Relaxed surfaces of Ho5CuS4 (I4/m)

Miller indices refer to the conventional cell with roughly a = 8.8 Å, c = 5.5 Å. A slab's termination, or an adsorbate's site, needn't be the most stable one. Unless it was free, the lattice is the bulk crystal's, which may come from another functional.

A (001) slab (4 Cu, 20 Ho and 16 S atoms), relaxed in r2SCAN:
40
Lattice="8.6988 0 0 0 8.6988 0 0 0 23.6341" pbc="T T F"
S 6.053 0.852 7.555
S 0.852 2.646 7.555
S 7.847 6.053 7.555
S 2.646 7.847 7.555
Cu 4.349 4.349 7.696
Ho 0 0 7.84
Ho 3.457 1.749 7.79
Ho 6.949 3.457 7.79
Ho 1.749 5.242 7.79
Ho 5.242 6.949 7.79
Cu 0 0 10.438
Ho 6.138 0.857 10.431
S 3.518 1.704 10.447
Ho 0.857 2.561 10.431
S 6.995 3.518 10.447
S 1.704 5.181 10.447
Ho 7.841 6.138 10.431
S 5.181 6.995 10.447
Ho 2.561 7.841 10.431
Ho 4.349 4.349 10.455
Ho 0 0 13.179
S 6.053 0.831 13.188
Ho 3.492 1.788 13.203
S 0.831 2.646 13.188
Ho 6.91 3.492 13.203
Cu 4.349 4.349 13.196
Ho 1.788 5.207 13.203
S 7.867 6.053 13.188
Ho 5.207 6.91 13.203
S 2.646 7.867 13.188
Ho 6.099 0.893 15.844
Ho 0.893 2.6 15.844
Ho 4.349 4.349 15.794
Ho 7.806 6.099 15.844
Ho 2.6 7.806 15.844
Cu 0 0 15.938
S 3.497 1.704 16.079
S 6.995 3.497 16.079
S 1.704 5.202 16.079
S 5.202 6.995 16.079

A (310) slab (4 Cu, 20 Ho and 16 S atoms), relaxed in r2SCAN:
40
Lattice="5.5294 0 0 2.7647 13.754 0 0 0 23.6639" pbc="T T F"
S 5.529 10.993 7.489
S 5.529 5.556 7.619
S 2.765 8.219 7.597
S 2.765 13.746 7.592
Cu 2.765 2.737 7.695
Ho 5.529 2.745 7.774
Ho 2.765 5.498 7.82
Ho 5.529 8.286 7.887
Ho 2.765 11 7.869
Ho 5.529 13.699 7.869
Ho 2.765 2.758 10.424
S 2.765 5.539 10.444
Ho 5.529 5.48 10.442
S 2.765 0.017 10.518
S 5.529 2.706 10.467
S 5.529 8.205 10.476
Ho 2.765 8.285 10.463
Cu 2.765 10.997 10.474
Ho 5.529 10.997 10.455
Ho 2.765 13.694 10.458
S 2.765 2.734 13.146
S 5.529 0.045 13.197
Ho 5.529 2.811 13.206
Ho 2.765 5.507 13.209
Cu 5.529 5.508 13.19
Ho 5.529 8.22 13.201
S 2.765 8.299 13.188
Ho 2.765 11.025 13.221
S 5.529 10.966 13.22
Ho 5.529 13.746 13.24
Ho 2.765 2.806 15.795
Ho 5.529 5.505 15.795
Ho 2.765 8.219 15.777
Ho 5.529 11.006 15.844
Ho 5.529 0.006 15.89
Cu 2.765 0.013 15.969
S 2.765 10.949 16.045
S 5.529 2.759 16.072
S 5.529 8.286 16.067
S 2.765 5.512 16.175

A (110) slab (3 Cu, 15 Ho and 12 S atoms), relaxed in r2SCAN:
30
Lattice="5.5294 0 0 2.7647 6.151 0 0 0 32.5753" pbc="T T F"
S 5.529 1.417 7.55
Ho 2.765 1.311 7.851
S 2.765 3.711 8.85
Ho 5.529 3.669 9.033
Ho 5.529 0.019 10.052
Cu 5.529 6.135 10.087
Ho 2.765 2.418 11.359
S 5.529 2.451 11.426
S 2.765 4.879 12.584
Ho 5.529 4.944 12.571
Ho 5.529 1.204 13.846
S 2.765 1.261 13.825
S 5.529 3.684 15.017
Ho 2.765 3.709 15.071
Cu 0 0 16.288
Ho 2.765 0 16.288
Ho 5.529 2.442 17.505
S 2.765 2.467 17.558
Ho 2.765 4.947 18.73
S 5.529 4.89 18.75
Ho 2.765 1.207 20.004
S 5.529 1.272 19.991
S 2.765 3.7 21.149
Ho 5.529 3.733 21.216
Cu 2.765 0.016 22.489
Ho 2.765 6.132 22.523
Ho 2.765 2.482 23.542
S 5.529 2.44 23.725
Ho 5.529 4.84 24.724
S 2.765 4.734 25.026

A (100) slab (3 Cu, 15 Ho and 12 S atoms), relaxed in r2SCAN with the first 10 atoms held:
30
Lattice="5.5294 0 0 0 8.6988 0 0 0 27.5593" pbc="T T F"
Ho 2.765 2.586 12.019
S 0 2.645 12.051
Ho 0 0 12.895
Cu 2.765 0 12.895
S 0 6.054 13.739
Ho 2.765 6.113 13.771
S 2.765 3.506 14.6
Ho 0 3.473 14.659
S 0 0.844 15.54
Ho 2.765 0.876 15.481
S 2.765 6.916 7.625
Ho 0 6.78 7.78
Cu 0 4.305 8.582
Ho 2.765 4.362 8.632
S 2.765 1.735 9.318
Ho 0 1.769 9.545
S 0 7.849 10.197
Ho 2.765 7.863 10.256
Ho 0 5.231 11.143
S 2.765 5.207 11.191
S 2.765 6.979 16.336
Ho 0 6.916 16.36
Ho 2.765 4.34 17.341
Cu 0 4.352 17.319
Ho 0 1.768 18.018
S 2.765 1.694 18.163
Ho 2.765 7.783 18.796
S 0 7.957 19.056
Ho 0 5.374 19.694
S 2.765 5.422 20.053
